Relaxed structures: In0.75Al0.1875Ga0.0625As/In0.0625Al0.9375Sb on In0.875Al0.125As(001)

Each layer is strained to the substrate's lattice, and an alloy is one quasirandom cell.

Bulk In0.0625Al0.9375Sb, strained in its (001) plane (In0.0625Al0.9375Sb), relaxed in r2SCAN+rVV10:
{"group": "P-4m2", "cell": {"a": 8.533, "c": 12.668}, "sites": [["Al", "1b", 0.5, 0.5, 0], ["Al", "1c", 0.5, 0.5, 0.5], ["Al", "1d", 0, 0, 0.5], ["Al", "2g", 0, 0.5, 0.5], ["Al", "2g", 0, 0.5, 0.9999], ["Al", "8l", 0.2512, 0.2521, 0.2516], ["In", "1a", 0, 0, 0], ["Sb", "4j", 0, 0.2501, 0.3752], ["Sb", "4j", 0, 0.2597, 0.869], ["Sb", "4k", 0.2499, 0.5, 0.1248], ["Sb", "4k", 0.2512, 0.5, 0.6235]]}

A superlattice of the two layers (26 Al, 24 As, 1 Ga, 21 In and 24 Sb atoms), relaxed in r2SCAN:
96
Lattice="8.5334 0 0 0 8.5334 0 0 0 36.7395" pbc="T T T"
In 0.001 0.004 0.719
Al 4.264 0.005 0.708
In 0.002 4.263 0.726
In 4.265 4.263 0.709
As 2.249 0.012 2.147
As 6.283 0.004 2.132
As 2.15 4.253 2.243
As 6.385 4.261 2.23
In 6.339 2.112 3.726
In 2.198 6.418 3.713
In 6.336 6.42 3.709
In 2.2 2.112 3.76
As 8.531 6.412 5.132
As 8.518 2.123 5.179
As 4.269 6.403 5.344
As 4.292 2.13 5.389
Ga 4.283 4.287 6.695
In 8.506 4.288 6.672
Al 4.285 8.514 6.684
In 8.506 8.514 6.671
As 2.229 8.531 8.026
As 2.234 4.268 8.067
As 6.295 8.43 8.121
As 6.288 4.367 8.158
In 2.194 2.111 9.569
In 6.343 2.113 9.565
In 2.186 6.421 9.572
Al 6.341 6.422 9.568
As 8.429 6.404 10.912
As 0 2.132 11.007
As 4.37 6.512 11.071
As 4.271 2.025 11.168
In 4.285 4.292 12.504
In 8.511 4.293 12.491
Al 4.287 8.512 12.543
In 8.513 8.509 12.504
As 2.228 8.509 13.928
As 2.138 4.286 13.986
As 6.392 4.27 14.034
As 6.304 8.528 13.974
In 2.169 2.124 15.478
In 6.367 2.123 15.524
In 2.17 6.406 15.518
In 6.365 6.408 15.535
As 0.013 2.209 16.991
As 0.006 6.323 17.008
As 4.254 2.129 17.112
As 4.262 6.402 17.131
In 0.006 0.002 18.443
Al 4.262 0.003 18.43
Al 0.006 4.262 18.376
Al 4.263 4.262 18.427
Sb 2.121 4.265 19.982
Sb 6.415 4.263 19.973
Sb 2.224 0.001 20.087
Sb 6.312 0.002 20.077
Al 2.142 2.159 21.589
Al 6.393 2.158 21.584
Al 2.142 6.374 21.587
Al 6.394 6.374 21.579
Sb 0 2.136 23.145
Sb -0.001 6.397 23.142
Sb 4.269 2.147 23.157
Sb 4.27 6.386 23.155
Al 0 0 24.713
Al 4.269 0 24.711
Al 0 4.267 24.715
Al 4.269 4.267 24.715
Sb 2.135 0 26.286
Sb 6.401 0 26.287
Sb 2.144 4.267 26.269
Sb 6.391 4.267 26.27
Al 2.15 2.146 27.842
Al 6.385 2.146 27.843
Al 2.15 6.389 27.842
Al 6.385 6.389 27.843
Sb 4.268 2.135 29.436
Sb 0.001 2.225 29.368
Sb 0.001 6.31 29.367
Sb 4.268 6.399 29.435
In 0.001 0 31.007
Al 4.268 0 31.002
Al 0.001 4.268 31.035
Al 4.268 4.267 31.009
Sb 2.15 4.268 32.6
Sb 6.386 4.268 32.602
Sb 2.22 0 32.651
Sb 6.315 0 32.653
Al 2.167 2.14 34.187
Al 6.368 2.14 34.189
Al 2.167 6.394 34.189
Al 6.369 6.394 34.193
Sb 0.002 2.137 35.686
Sb 0.004 6.396 35.693
Sb 4.266 2.058 35.782
Sb 4.265 6.478 35.788
